Relaxed point defects in CuMg14AlO16 (Pmmm)

Each is one defect in a periodic cell, named by the atoms that it adds and removes. Nearby atoms may have rearranged, and its site needn't be the most stable one. Unless it was free, the lattice is the bulk crystal's, which may come from another functional.

Mg in place of one O atom (Al4Cu4Mg57O63, charge +1, atomic moments summing to 0.6 μB), loosely relaxed in r2SCAN:
128
Lattice="8.3523 8.4042 0 8.3523 -8.4042 0 8.3523 0 -8.4683" pbc="T T T"
Mg 18.783 -6.236 -8.455
Mg 12.585 -4.218 -8.467
O 14.632 -4.176 -8.467
O 12.586 -2.223 -8.458
O 16.725 -2.174 -8.465
Mg 14.623 -2.038 -8.462
O 14.588 0 -8.463
Cu 16.669 0.006 -8.453
O 18.8 -0.002 -8.464
Cu 20.815 -0.003 -8.466
Mg 14.612 2.039 -8.46
O 12.532 2.173 -8.465
O 16.723 2.191 -8.465
Mg 12.553 4.19 -8.466
Mg 10.619 -2.352 -8.395
Cu 16.264 -7.884 -7.842
Mg 14.627 -4.172 -6.361
Mg 18.828 -4.175 -6.364
Mg 8.373 -2.076 -6.39
Mg 12.559 -2.064 -6.377
Mg 16.719 -2.062 -6.393
O 18.816 -2.089 -6.352
Mg 20.897 -2.099 -6.41
Mg 14.613 0.004 -6.426
Mg 18.808 -0.001 -6.397
Mg 12.543 2.072 -6.396
Mg 16.713 2.069 -6.397
Mg 20.896 2.092 -6.394
Mg 14.636 4.191 -6.372
O 14.644 6.311 -6.352
O 14.639 -6.299 -6.332
O 12.545 -4.198 -6.3
O 16.725 -4.164 -6.283
O 10.456 -2.117 -6.338
O 14.632 -2.081 -6.333
Mg 10.414 0.018 -6.321
Mg 22.89 -0.027 -6.309
O 10.449 2.126 -6.31
O 14.633 2.088 -6.338
O 18.81 2.088 -6.347
Mg 8.395 2.216 -6.27
O 12.552 4.198 -6.304
O 16.726 4.206 -6.311
Mg 18.81 4.167 -6.337
O 12.543 0.003 -6.067
O 16.72 0 -6.063
O 20.903 -0.001 -6.064
O 8.351 -0.008 -5.946
Mg 10.46 -6.278 -4.278
Al 4.275 0 -4.258
O 18.827 0.001 -4.302
Mg 10.473 6.295 -4.274
O 12.554 -6.414 -4.242
Mg 8.366 -4.189 -4.235
O 10.457 -4.2 -4.24
Mg 12.548 -4.196 -4.233
O 14.634 -4.193 -4.229
Mg 6.291 -2.121 -4.221
Mg 10.455 -2.105 -4.223
Mg 14.618 -2.092 -4.246
O 8.369 -1.995 -4.212
O 12.545 -1.985 -4.236
O 16.724 -1.999 -4.244
O 6.268 0 -4.227
Al 8.343 -0.006 -4.173
O 10.472 0.001 -4.217
Al 12.514 0.001 -4.233
O 14.689 -0.001 -4.208
Al 16.685 0.001 -4.242
O 8.368 2.011 -4.204
O 12.55 1.984 -4.232
O 16.725 1.975 -4.219
Mg 6.278 2.119 -4.212
Mg 10.469 2.105 -4.21
Mg 14.634 2.097 -4.236
Mg 8.369 4.2 -4.235
O 10.462 4.208 -4.229
Mg 12.555 4.197 -4.238
O 14.637 4.198 -4.236
O 12.557 6.416 -4.239
Mg 10.65 -8.324 -2.386
O 4.255 0.006 -2.435
O 8.365 0.003 -2.379
O 12.555 -0.004 -2.413
O 16.814 -0.041 -2.376
O 10.461 -6.294 -2.168
O 8.373 -4.18 -2.175
O 12.547 -4.205 -2.167
O 8.374 4.164 -2.18
O 12.547 4.205 -2.167
Mg 8.334 6.167 -2.217
Mg 8.372 -6.28 -2.087
Mg 6.289 -4.183 -2.11
Mg 10.46 -4.184 -2.111
Mg 4.208 -2.08 -2.072
O 6.283 -2.086 -2.124
Mg 8.37 -2.075 -2.068
O 10.462 -2.085 -2.124
Mg 12.549 -2.083 -2.07
O 14.65 -2.096 -2.127
Mg 10.461 -0.004 -2.061
Mg 14.62 0.002 -2.059
Mg 4.208 2.1 -2.065
O 6.279 2.093 -2.118
Mg 8.366 2.073 -2.062
O 10.462 2.078 -2.123
Mg 12.545 2.071 -2.082
O 14.641 2.092 -2.119
Mg 6.266 4.182 -2.093
Mg 10.472 4.162 -2.121
O 10.433 6.324 -2.131
Mg 6.272 0.002 -2.023
Mg 9.235 7.867 -0.617
Cu 3.413 -0.019 -0.065
O 8.468 6.159 -0.087
O 8.36 -6.062 -0.026
O 10.46 -4.183 -0.002
Mg 8.36 -4.132 -0.002
O 12.553 -2.232 -0.005
Mg 10.465 -2.074 -0.003
Mg 14.631 -2.075 -0.006
O 14.48 -0.004 -0.005
Mg 10.461 2.06 0.001
O 12.548 2.225 -0.002
Mg 14.566 2.168 -0.024
O 10.479 4.128 -0.002
O 6.294 4.202 -0.002
Mg 8.366 4.167 -0.001

Al in place of one O atom (Al5Cu4Mg56O63, charge +1), loosely relaxed in r2SCAN:
128
Lattice="8.3523 8.4042 0 8.3523 -8.4042 0 8.3523 0 -8.4683" pbc="T T T"
Mg 18.727 -6.233 -8.458
O 16.659 -6.003 -8.454
O 14.619 -4.154 -8.467
Mg 16.699 -4.108 -8.463
O 16.723 -2.162 -8.467
Mg 14.616 -2.037 -8.467
O 14.583 -0.003 -8.463
Cu 16.657 0.008 -8.451
O 18.789 -0.006 -8.467
Cu 20.761 0.008 -8.452
Mg 14.609 2.03 -8.465
Mg 19.001 6.02 -8.452
O 22.735 0.025 -8.443
Cu 16.221 -7.905 -7.905
Mg 14.62 -4.167 -6.357
Mg 18.819 -4.191 -6.376
O 10.447 -2.098 -6.364
Mg 12.556 -2.06 -6.384
Mg 16.72 -2.065 -6.39
O 18.821 -2.099 -6.359
Mg 20.901 -2.106 -6.418
Mg 8.373 -2.039 -6.391
Mg 14.617 -0.002 -6.424
Mg 18.809 -0.006 -6.398
Mg 12.538 2.053 -6.404
Mg 16.717 2.062 -6.402
Mg 20.89 2.093 -6.394
Mg 14.642 4.186 -6.382
O 14.656 6.311 -6.371
O 14.621 -6.289 -6.322
Mg 16.721 -6.202 -6.291
O 12.535 -4.189 -6.299
O 16.717 -4.16 -6.278
O 14.63 -2.076 -6.332
Mg 10.365 0.015 -6.326
Mg 22.887 -0.015 -6.306
O 10.436 2.097 -6.338
O 14.637 2.08 -6.342
O 18.805 2.087 -6.343
O 12.552 4.179 -6.319
O 16.728 4.22 -6.328
Mg 18.806 4.17 -6.346
O 12.534 -0.004 -6.076
O 16.729 -0.004 -6.066
O 20.899 -0.003 -6.057
O 8.309 0.029 -5.921
Mg 10.456 -6.285 -4.266
O 16.734 -2.005 -4.252
Al 4.275 -0.006 -4.257
O 18.82 -0.012 -4.31
O 10.469 4.175 -4.259
Mg 12.564 4.172 -4.255
Mg 10.489 6.264 -4.293
O 12.572 6.403 -4.261
O 12.542 -6.415 -4.233
Mg 8.367 -4.189 -4.237
O 10.451 -4.201 -4.242
Mg 12.543 -4.194 -4.234
O 14.627 -4.188 -4.223
Mg 6.293 -2.128 -4.23
Mg 10.447 -2.106 -4.227
Mg 14.621 -2.088 -4.243
O 8.365 -1.992 -4.217
O 12.54 -1.984 -4.238
O 6.255 0 -4.213
Al 8.311 0.005 -4.166
O 10.471 -0.004 -4.222
Al 12.471 -0.003 -4.239
O 14.738 -0.011 -4.182
Al 16.711 -0.018 -4.24
O 16.734 1.948 -4.193
O 8.357 2.019 -4.196
O 12.55 1.969 -4.242
Mg 6.265 2.125 -4.211
Mg 10.458 2.094 -4.224
Mg 14.643 2.077 -4.232
Mg 8.367 4.182 -4.244
O 14.646 4.186 -4.247
O 4.245 -0.009 -2.434
O 8.36 0.002 -2.377
O 12.554 -0.011 -2.423
Mg 18.996 0.026 -2.394
O 16.904 -0.116 -2.318
O 8.37 -4.179 -2.178
O 12.541 -4.212 -2.166
O 8.374 4.15 -2.19
O 12.564 4.182 -2.185
Mg 8.376 6.148 -2.245
O 10.491 6.238 -2.215
O 10.45 -6.312 -2.148
Mg 6.293 -4.191 -2.113
Mg 10.452 -4.186 -2.109
Mg 4.223 -2.109 -2.104
O 6.287 -2.091 -2.134
Mg 8.367 -2.077 -2.072
O 10.458 -2.085 -2.127
Mg 12.545 -2.086 -2.07
O 14.665 -2.091 -2.114
Mg 10.456 -0.006 -2.064
Mg 4.194 2.091 -2.068
O 6.269 2.089 -2.114
Mg 8.363 2.072 -2.064
O 10.463 2.069 -2.132
Mg 12.549 2.062 -2.081
O 14.651 2.077 -2.117
Mg 10.484 4.142 -2.148
Mg 6.266 4.183 -2.094
Mg 8.37 -6.284 -2.046
Mg 6.26 -0.003 -2.02
Mg 14.607 -0.002 -2.032
Al 9.214 7.877 -0.527
O 8.59 6.167 -0.187
Cu 3.365 -0.049 -0.121
Mg 6.201 -6.216 -0.014
Mg 4.238 -4.219 -0.005
O 10.453 -4.185 -0.005
O 12.545 -2.253 -0.01
O 4.236 -2.223 -0.003
Mg 10.463 -2.079 -0.005
Mg 14.596 -2.05 -0.01
O 4.149 2.133 -0.001
Mg 10.462 2.059 -0.003
O 8.369 2.187 -0.001
O 12.541 2.24 -0.002
O 10.486 4.11 -0.01
Mg 4.193 4.173 -0.003
O 6.307 4.211 -0.008
Mg 8.382 4.163 -0.02

Al in place of one O atom (Al5Cu4Mg56O63, charge +3), loosely relaxed in r2SCAN:
128
Lattice="8.3523 8.4042 0 8.3523 -8.4042 0 8.3523 0 -8.4683" pbc="T T T"
O 12.552 -2.174 -8.462
Mg 14.618 -2.037 -8.466
Cu 16.675 -0.002 -8.457
Mg 14.603 2.023 -8.465
Mg 18.797 2.038 -8.467
Mg 10.632 -2.403 -8.339
Cu 16.417 -7.878 -7.85
O 14.658 -6.325 -6.357
Mg 14.622 -4.179 -6.37
Mg 18.822 -4.165 -6.371
Mg 12.571 -2.077 -6.363
Mg 16.709 -2.063 -6.405
O 18.81 -2.088 -6.355
Mg 20.888 -2.097 -6.403
Mg 14.608 -0.002 -6.435
Mg 18.794 -0.003 -6.407
Mg 12.539 2.071 -6.392
Mg 16.7 2.057 -6.406
Mg 20.892 2.078 -6.389
Mg 14.625 4.18 -6.371
O 14.647 6.307 -6.363
Mg 16.741 -6.156 -6.255
O 12.54 -4.211 -6.316
O 16.722 -4.164 -6.294
Mg 8.367 -2.119 -6.333
O 10.452 -2.116 -6.345
O 14.624 -2.09 -6.339
Mg 10.45 -0.001 -6.266
Mg 22.901 -0.034 -6.339
O 10.433 2.097 -6.34
O 14.619 2.084 -6.345
O 18.802 2.081 -6.349
Mg 18.806 4.14 -6.327
O 12.54 4.199 -6.314
O 16.721 4.206 -6.327
O 12.528 -0.004 -6.076
O 16.697 -0.004 -6.086
O 20.9 -0.009 -6.075
O 8.378 -0.044 -6.028
Mg 14.605 -2.097 -4.263
Mg 18.809 -2.096 -4.303
Al 4.33 -0.005 -4.264
Al 16.697 -0.002 -4.266
O 18.743 -0.002 -4.31
Mg 18.802 2.127 -4.294
O 12.55 -6.437 -4.244
Mg 8.359 -4.199 -4.232
O 10.453 -4.209 -4.243
Mg 12.546 -4.202 -4.236
O 14.633 -4.203 -4.236
Mg 6.287 -2.129 -4.219
Mg 10.453 -2.118 -4.211
O 8.365 -1.993 -4.231
O 12.539 -1.985 -4.24
O 16.717 -1.989 -4.24
O 6.278 -0.006 -4.249
Al 8.358 -0.013 -4.202
O 10.454 -0.007 -4.22
Al 12.514 -0.004 -4.228
O 14.699 -0.009 -4.192
O 8.367 1.991 -4.231
O 12.539 1.974 -4.233
O 16.716 1.952 -4.201
Mg 6.28 2.113 -4.221
Mg 10.465 2.1 -4.207
Mg 14.626 2.091 -4.241
Mg 8.363 4.188 -4.246
O 10.452 4.222 -4.213
Mg 12.548 4.195 -4.235
O 14.629 4.195 -4.237
O 12.534 6.429 -4.221
Mg 10.664 -8.266 -2.434
O 4.238 0.004 -2.42
O 8.356 -0.003 -2.399
O 12.548 -0.01 -2.401
Mg 16.626 -2.285 -2.274
O 16.816 -0.064 -2.276
O 10.46 -6.299 -2.158
O 8.366 -4.187 -2.171
O 12.541 -4.208 -2.159
O 8.371 4.161 -2.172
O 12.52 4.217 -2.151
Mg 8.364 -6.256 -2.106
Mg 6.279 -4.185 -2.112
Mg 10.455 -4.176 -2.117
Mg 4.22 -2.079 -2.073
O 6.276 -2.09 -2.128
Mg 8.362 -2.075 -2.074
O 10.454 -2.09 -2.128
Mg 12.535 -2.088 -2.088
O 14.639 -2.103 -2.128
Mg 10.447 -0.012 -2.062
Mg 14.598 -0.004 -2.072
Mg 4.219 2.11 -2.078
O 6.274 2.089 -2.126
Mg 8.358 2.056 -2.069
O 10.456 2.07 -2.126
Mg 12.538 2.065 -2.092
O 14.639 2.082 -2.116
Mg 10.458 4.127 -2.11
Mg 6.251 4.168 -2.102
Mg 6.28 -0.002 -2.022
O 10.359 6.443 -2.012
Al 9.234 7.757 -0.724
Cu 3.412 -0.027 -0.066
O 8.479 6.258 -0.095
Mg 10.437 -6.185 -0.005
O 8.383 -6.112 -0.037
Mg 4.236 -4.244 -0.002
O 6.273 -4.19 -0.004
O 10.458 -4.169 -0.006
Mg 8.354 -4.137 -0.011
O 8.36 -2.169 -0.004
O 12.549 -2.166 -0.009
Mg 10.448 -2.062 -0.007
Mg 14.601 -2.088 -0.01
O 6.234 -0.005 -0.001
O 10.449 -0.005 -0.001
Cu 12.53 -0.002 -0.002
O 14.631 -0.02 -0.008
O 4.138 2.12 -0.005
Mg 14.579 2.148 -0.029
O 8.355 2.172 -0.004
O 12.551 2.152 -0.003
O 10.466 4.109 -0.003
Mg 4.189 4.205 -0.001
O 6.285 4.21 -0.008
Mg 8.353 4.152 -0.004

Al in place of one O atom (Al5Cu4Mg56O63, charge -1, atomic moments summing to 1 μB), loosely relaxed in r2SCAN:
128
Lattice="8.3523 8.4042 0 8.3523 -8.4042 0 8.3523 0 -8.4683" pbc="T T T"
Al 9.968 -0.019 -8.467
Mg 8.404 -2.049 -6.453
Mg 14.637 -4.202 -6.37
Mg 12.521 -2.091 -6.398
Mg 16.699 -2.077 -6.394
O 18.806 -2.079 -6.361
Mg 20.909 -2.084 -6.406
Mg 14.574 -0.005 -6.423
Mg 18.807 -0.004 -6.402
Mg 22.977 -0.005 -6.37
Mg 8.403 2.041 -6.449
Mg 12.521 2.083 -6.398
Mg 16.699 2.068 -6.392
O 18.807 2.071 -6.358
Mg 20.909 2.076 -6.404
Mg 14.637 4.193 -6.371
O 14.642 -6.315 -6.347
O 12.547 -4.225 -6.298
O 16.715 -4.163 -6.298
Mg 18.8 -4.171 -6.339
O 10.468 -2.186 -6.251
O 14.611 -2.089 -6.348
O 14.611 2.078 -6.349
O 10.466 2.176 -6.251
O 12.546 4.217 -6.3
O 16.714 4.153 -6.297
Mg 18.799 4.162 -6.338
O 14.644 6.306 -6.347
Mg 10.498 -0.003 -6.142
O 16.693 -0.003 -6.109
O 20.921 -0.003 -6.077
O 12.557 -0.005 -6.006
O 8.346 -0.006 -5.934
O 12.554 -6.411 -4.263
Mg 18.802 -2.125 -4.272
O 16.709 -1.999 -4.283
Al 4.234 -0.004 -4.271
O 14.618 -0.005 -4.253
Al 16.649 -0.005 -4.303
O 18.834 -0.005 -4.317
O 16.707 1.992 -4.282
Mg 18.802 2.115 -4.271
O 12.553 6.404 -4.265
Mg 8.361 -4.205 -4.239
O 10.454 -4.207 -4.238
Mg 12.547 -4.206 -4.238
O 14.63 -4.206 -4.238
Mg 10.45 -2.124 -4.204
Mg 14.635 -2.119 -4.234
O 8.355 -2.001 -4.194
O 12.554 -2.002 -4.213
O 6.265 -0.005 -4.223
Al 8.297 -0.006 -4.172
O 10.481 -0.004 -4.161
Al 12.588 -0.006 -4.204
O 8.356 1.99 -4.195
O 12.552 1.991 -4.213
Mg 6.282 2.111 -4.24
Mg 10.449 2.116 -4.203
Mg 14.632 2.111 -4.236
Mg 8.362 4.199 -4.238
O 10.454 4.198 -4.239
Mg 12.545 4.199 -4.239
O 14.629 4.198 -4.238
Mg 14.633 6.285 -4.24
O 4.207 -0.004 -2.469
O 16.7 -0.004 -2.541
O 8.341 -0.007 -2.366
O 12.57 -0.006 -2.399
Mg 18.852 -0.002 -2.337
O 10.467 -6.229 -2.223
O 8.361 -4.165 -2.18
O 12.548 -4.189 -2.179
O 8.363 4.151 -2.179
O 12.545 4.178 -2.179
O 10.468 6.217 -2.226
Mg 6.283 -4.201 -2.107
Mg 10.448 -4.172 -2.137
Mg 4.168 -2.09 -2.078
O 6.259 -2.087 -2.126
Mg 8.348 -2.079 -2.084
O 10.456 -2.08 -2.116
Mg 12.559 -2.086 -2.071
O 14.645 -2.097 -2.127
Mg 6.223 -0.004 -2.052
Mg 10.456 -0.005 -2.075
Mg 14.626 -0.004 -2.107
Mg 4.17 2.083 -2.08
O 6.259 2.079 -2.127
Mg 8.347 2.066 -2.084
O 10.454 2.07 -2.116
Mg 12.557 2.075 -2.073
O 14.642 2.091 -2.13
Mg 6.286 4.194 -2.106
Mg 10.447 4.162 -2.14
Mg 8.402 -6.362 -2.029
Mg 8.407 6.356 -2.022
Mg 6.275 -6.268 -0.004
Mg 10.497 -6.077 -0.004
O 8.339 -6.005 -0.006
O 6.269 -4.171 -0.004
Mg 8.34 -4.109 -0.005
O 10.456 -4.111 -0.004
O 4.202 -2.299 -0.004
O 12.559 -2.228 -0.005
Mg 6.219 -2.066 -0.003
O 8.34 -2.134 -0.005
Mg 10.462 -2.061 -0.004
Cu 3.807 0.002 -0.005
O 6.084 -0.005 -0.004
Cu 8.252 -0.006 -0.004
O 10.429 -0.004 -0.004
Cu 12.392 -0.005 -0.005
O 14.363 -0.005 -0.004
Cu 16.206 0.021 -0.003
Mg 6.221 2.056 -0.004
O 8.34 2.121 -0.003
Mg 10.462 2.053 -0.003
O 12.558 2.219 -0.004
O 4.204 2.287 -0.005
Mg 8.34 4.095 -0.004
O 10.458 4.1 -0.005
Mg 4.215 4.232 -0.005
O 6.27 4.162 -0.004
Mg 12.567 4.162 -0.005
O 8.346 5.99 -0.002
Mg 10.5 6.061 -0.003
Mg 6.283 6.266 -0.004

Al in place of one O atom (Al5Cu4Mg56O63, charge -3), loosely relaxed in r2SCAN:
128
Lattice="8.3523 8.4042 0 8.3523 -8.4042 0 8.3523 0 -8.4683" pbc="T T T"
Mg 18.839 6.074 -8.459
Mg 8.445 -1.994 -6.507
Mg 8.441 1.992 -6.5
Mg 14.637 -4.208 -6.374
Mg 12.484 -2.071 -6.423
O 14.598 -2.085 -6.353
Mg 16.684 -2.077 -6.396
O 18.805 -2.072 -6.371
Mg 20.918 -2.086 -6.4
Mg 6.3 -0.004 -6.383
Mg 14.551 -0.005 -6.421
Mg 18.809 -0.004 -6.411
Mg 12.481 2.06 -6.425
O 14.597 2.076 -6.352
Mg 16.684 2.068 -6.394
O 18.806 2.063 -6.371
Mg 20.918 2.076 -6.399
Mg 14.637 4.199 -6.375
O 14.641 -6.318 -6.346
O 12.551 -4.248 -6.295
Mg 18.794 -4.171 -6.334
O 16.706 -4.138 -6.298
O 16.706 4.127 -6.297
O 12.55 4.239 -6.297
Mg 18.793 4.158 -6.33
O 14.642 6.31 -6.348
O 10.468 -2.258 -6.172
Mg 10.487 -0.008 -6.151
O 10.464 2.24 -6.18
O 16.684 -0.003 -6.133
O 20.923 -0.003 -6.097
O 12.569 -0.006 -5.958
O 8.303 -0.005 -5.889
O 12.557 -6.408 -4.289
Mg 18.795 -2.125 -4.28
O 16.698 -1.998 -4.319
Al 4.24 -0.005 -4.292
O 14.607 -0.004 -4.261
Al 16.644 -0.005 -4.329
O 18.824 -0.003 -4.342
O 16.697 1.992 -4.316
Mg 18.795 2.118 -4.284
O 12.555 6.401 -4.29
Mg 8.363 -4.207 -4.24
O 10.451 -4.207 -4.237
Mg 12.541 -4.206 -4.238
O 14.63 -4.206 -4.236
Mg 10.443 -2.128 -4.193
Mg 14.634 -2.117 -4.233
O 8.345 -2.001 -4.161
O 12.557 -2.006 -4.186
O 6.257 -0.004 -4.215
Al 12.595 -0.005 -4.186
O 8.346 1.989 -4.161
O 12.556 1.993 -4.187
Mg 6.28 2.109 -4.242
Mg 10.443 2.116 -4.197
Mg 14.632 2.109 -4.233
Mg 8.365 4.2 -4.237
O 10.451 4.197 -4.239
Mg 12.538 4.199 -4.239
O 14.627 4.198 -4.237
Mg 14.632 6.287 -4.244
Al 8.291 -0.006 -4.15
O 10.469 -0.006 -4.135
O 16.657 -0.003 -2.591
O 4.218 -0.004 -2.52
O 12.571 -0.006 -2.38
O 10.467 -6.159 -2.305
O 8.332 -0.006 -2.345
Mg 18.839 0.004 -2.326
O 10.463 6.154 -2.3
O 12.55 -4.166 -2.181
O 8.353 -4.139 -2.18
O 8.354 4.126 -2.178
O 12.549 4.157 -2.18
Mg 6.282 -4.208 -2.102
Mg 10.441 -4.17 -2.145
O 6.245 -2.086 -2.124
Mg 8.333 -2.077 -2.082
O 10.454 -2.072 -2.105
Mg 12.566 -2.086 -2.076
O 14.643 -2.094 -2.129
Mg 6.2 -0.005 -2.056
Mg 10.456 -0.005 -2.065
Mg 14.653 -0.004 -2.093
Mg 4.131 2.063 -2.052
O 6.246 2.075 -2.124
Mg 8.333 2.067 -2.081
O 10.454 2.063 -2.106
Mg 12.565 2.076 -2.076
O 14.641 2.085 -2.13
Mg 6.286 4.198 -2.1
Mg 10.44 4.163 -2.144
Mg 8.443 -6.415 -1.972
Mg 4.126 -2.067 -2.048
Mg 8.447 6.414 -1.964
Mg 6.294 -6.281 -0.004
Mg 10.485 -6.087 -0.007
O 8.281 -5.955 -0.002
O 6.259 -4.17 -0.004
Mg 12.561 -4.151 -0.005
Mg 8.333 -4.089 -0.006
O 10.45 -4.091 -0.005
O 4.221 -2.361 -0.001
O 12.56 -2.207 -0.005
Mg 6.201 -2.076 -0.005
O 8.335 -2.122 -0.005
Mg 10.461 -2.054 -0.004
Al 1.74 -0.015 -0.005
Cu 3.924 0 -0.011
O 6.112 -0.005 -0.004
Cu 8.263 -0.004 -0.004
O 10.445 -0.004 -0.004
Cu 12.44 -0.004 -0.004
O 14.431 -0.004 -0.002
Cu 16.33 0.009 -0.008
Mg 10.461 2.046 -0.004
Mg 6.202 2.066 -0.004
O 8.335 2.112 -0.002
O 12.56 2.197 -0.003
O 4.221 2.35 -0.004
Mg 8.333 4.077 -0.005
O 10.45 4.082 -0.003
Mg 12.561 4.14 -0.005
O 6.26 4.159 -0.004
O 8.283 5.941 -0.002
Mg 6.298 6.274 -0.004

Al in place of one O atom (Al5Cu4Mg56O63, charge +2, atomic moments summing to 0.7 μB), loosely relaxed in r2SCAN:
128
Lattice="8.3523 8.4042 0 8.3523 -8.4042 0 8.3523 0 -8.4683" pbc="T T T"
Mg 18.768 -6.198 -8.465
Cu 16.668 0.004 -8.456
O 18.804 -0.003 -8.467
Cu 20.833 0.003 -8.462
O 22.856 -0.009 -8.463
Mg 14.608 2.024 -8.467
Mg 18.983 6.02 -8.422
Cu 16.278 -7.851 -7.837
Mg 14.62 -4.17 -6.364
Mg 18.824 -4.178 -6.372
Mg 8.372 -2.088 -6.353
O 10.447 -2.105 -6.363
Mg 12.559 -2.07 -6.38
Mg 16.714 -2.061 -6.397
O 18.815 -2.096 -6.356
Mg 20.892 -2.103 -6.412
Mg 14.616 -0.003 -6.433
Mg 18.801 -0.007 -6.403
Mg 12.541 2.061 -6.4
Mg 16.71 2.056 -6.407
Mg 20.889 2.085 -6.392
Mg 14.635 4.182 -6.378
O 14.655 6.31 -6.37
O 14.641 -6.308 -6.341
Mg 16.738 -6.163 -6.259
O 12.538 -4.202 -6.309
O 16.72 -4.157 -6.283
O 14.625 -2.083 -6.335
Mg 10.417 0.006 -6.287
Mg 22.881 -0.031 -6.313
O 10.435 2.094 -6.341
O 14.63 2.082 -6.343
O 18.803 2.084 -6.345
O 12.549 4.188 -6.318
O 16.726 4.212 -6.327
Mg 18.808 4.157 -6.342
O 12.531 -0.005 -6.078
O 16.713 -0.004 -6.073
O 20.894 -0.007 -6.064
O 8.346 -0.011 -5.976
Mg 14.616 -2.093 -4.251
Al 4.299 -0.007 -4.257
Al 16.711 -0.012 -4.25
O 18.775 -0.009 -4.306
Mg 18.807 2.117 -4.276
Mg 10.477 6.28 -4.289
O 12.562 6.414 -4.251
O 12.547 -6.428 -4.24
Mg 8.364 -4.195 -4.234
O 10.452 -4.206 -4.243
Mg 12.544 -4.199 -4.237
O 14.63 -4.197 -4.232
Mg 6.291 -2.131 -4.225
Mg 10.451 -2.112 -4.22
O 8.366 -1.993 -4.224
O 12.54 -1.985 -4.24
O 16.725 -1.994 -4.242
O 6.264 -0.005 -4.231
Al 8.34 -0.003 -4.187
O 10.46 -0.005 -4.218
Al 12.498 -0.005 -4.235
O 14.717 -0.011 -4.185
O 16.726 1.947 -4.193
O 8.363 2.006 -4.213
O 12.548 1.969 -4.238
Mg 6.273 2.118 -4.214
Mg 10.465 2.098 -4.215
Mg 14.637 2.081 -4.236
Mg 8.366 4.193 -4.239
O 10.462 4.19 -4.244
Mg 12.558 4.18 -4.248
O 14.639 4.187 -4.243
O 4.238 -0.007 -2.424
O 8.357 0 -2.392
O 12.547 -0.012 -2.413
Mg 18.996 0.055 -2.406
O 16.864 -0.095 -2.276
O 10.453 -6.313 -2.151
O 8.369 -4.181 -2.174
O 12.541 -4.21 -2.165
O 8.372 4.158 -2.18
O 12.551 4.187 -2.173
Mg 8.344 6.143 -2.248
O 10.455 6.289 -2.161
Mg 8.37 -6.262 -2.078
Mg 6.287 -4.188 -2.114
Mg 10.455 -4.181 -2.113
Mg 4.219 -2.105 -2.098
O 6.282 -2.093 -2.133
Mg 8.365 -2.073 -2.072
O 10.456 -2.088 -2.13
Mg 12.539 -2.088 -2.079
O 14.655 -2.098 -2.121
Mg 10.45 -0.008 -2.059
Mg 14.596 -0.007 -2.057
Mg 4.203 2.096 -2.074
O 6.27 2.089 -2.121
Mg 8.361 2.065 -2.066
O 10.46 2.072 -2.131
Mg 12.543 2.062 -2.087
O 14.649 2.076 -2.113
Mg 10.476 4.144 -2.136
Mg 6.261 4.176 -2.1
Mg 6.27 -0.004 -2.021
Al 9.191 7.871 -0.583
Cu 3.369 -0.043 -0.1
O 8.532 6.232 -0.143
O 8.35 -6.053 -0.009
Mg 4.231 -4.227 -0.006
O 6.269 -4.171 -0.002
O 10.457 -4.171 -0.005
Mg 8.351 -4.122 -0.001
O 4.215 -2.198 -0.005
O 8.365 -2.167 -0.001
O 12.543 -2.216 -0.01
Mg 10.456 -2.066 -0.006
Mg 14.593 -2.079 -0.013
Mg 6.263 -2.035 0
O 6.225 -0.005 0.001
Mg 10.453 2.049 -0.004
O 4.146 2.127 -0.004
O 8.363 2.185 -0.003
O 12.543 2.201 -0.003
Mg 14.557 2.178 -0.025
O 10.473 4.114 -0.008
Mg 4.193 4.185 -0.004
O 6.298 4.211 -0.009
Mg 8.37 4.164 -0.015
